Relaxed structures: CdSe/Hg0.1875Cd0.8125Se on CdSe(001)

Each layer is strained to the substrate's lattice, and an alloy is one quasirandom cell.

A superlattice of the two layers (Cd44Hg4Se48), relaxed in r2SCAN:
96
Lattice="8.6479 0 0 0 8.6479 0 0 0 36.7569" pbc="T T T"
Cd 0 0 0.76
Cd 4.324 0 0.762
Cd 0 4.324 0.761
Cd 4.324 4.324 0.763
Se 2.161 0 2.29
Se 6.487 0 2.29
Se 2.161 4.324 2.291
Se 6.487 4.324 2.291
Cd 2.161 2.162 3.82
Cd 6.486 2.162 3.82
Cd 2.161 6.486 3.82
Cd 6.486 6.486 3.82
Se 0 2.162 5.349
Se 4.324 2.162 5.348
Se 0 6.486 5.349
Se 4.324 6.486 5.348
Cd 0 0 6.878
Cd 4.324 0 6.877
Cd 0 4.324 6.878
Cd 4.324 4.324 6.877
Se 2.162 0 8.406
Se 6.486 0 8.406
Se 2.162 4.324 8.407
Se 6.486 4.324 8.407
Cd 2.162 2.162 9.936
Cd 6.486 2.162 9.936
Cd 2.162 6.486 9.936
Cd 6.486 6.486 9.936
Se 0 2.162 11.464
Se 4.324 2.162 11.464
Se 0 6.486 11.464
Se 4.324 6.486 11.464
Cd 0 0 12.994
Cd 4.324 0 12.994
Cd 0 4.324 12.992
Cd 4.324 4.324 12.992
Se 2.162 0 14.522
Se 6.486 0 14.522
Se 2.162 4.324 14.52
Se 6.485 4.324 14.52
Cd 2.164 2.163 16.049
Cd 6.484 2.163 16.049
Cd 2.164 6.485 16.049
Cd 6.484 6.485 16.049
Se 0 2.175 17.573
Se 4.324 2.163 17.579
Se 0 6.473 17.573
Se 4.324 6.485 17.579
Hg 0 0 19.112
Cd 4.324 0 19.106
Cd 0 4.324 19.12
Cd 4.324 4.324 19.11
Se 2.165 4.324 20.643
Se 6.483 4.324 20.643
Se 2.179 0 20.657
Se 6.469 0 20.657
Cd 2.171 2.166 22.178
Cd 6.477 2.166 22.178
Cd 2.171 6.482 22.178
Cd 6.477 6.482 22.178
Se 0 2.162 23.691
Se 4.324 2.163 23.718
Se 0 6.486 23.691
Se 4.324 6.485 23.718
Cd 4.324 0 25.247
Cd 4.324 4.324 25.246
Hg 0 0 25.254
Hg 0 4.324 25.253
Se 2.178 0 26.798
Se 6.47 0 26.798
Se 2.178 4.324 26.796
Se 6.47 4.324 26.796
Cd 2.166 2.162 28.324
Cd 6.482 2.162 28.324
Cd 2.166 6.486 28.324
Cd 6.482 6.486 28.324
Se 0 2.178 29.844
Se 0 6.47 29.844
Se 4.324 2.163 29.86
Se 4.324 6.485 29.86
Hg 0 0 31.389
Cd 4.324 0 31.385
Cd 0 4.324 31.396
Cd 4.324 4.324 31.391
Se 2.178 0 32.934
Se 6.47 0 32.934
Se 2.163 4.324 32.922
Se 6.485 4.324 32.922
Cd 2.165 2.166 34.456
Cd 6.482 2.166 34.456
Cd 2.165 6.482 34.456
Cd 6.482 6.482 34.456
Se 0 2.162 35.979
Se 4.324 2.163 35.991
Se 0 6.486 35.979
Se 4.324 6.485 35.991
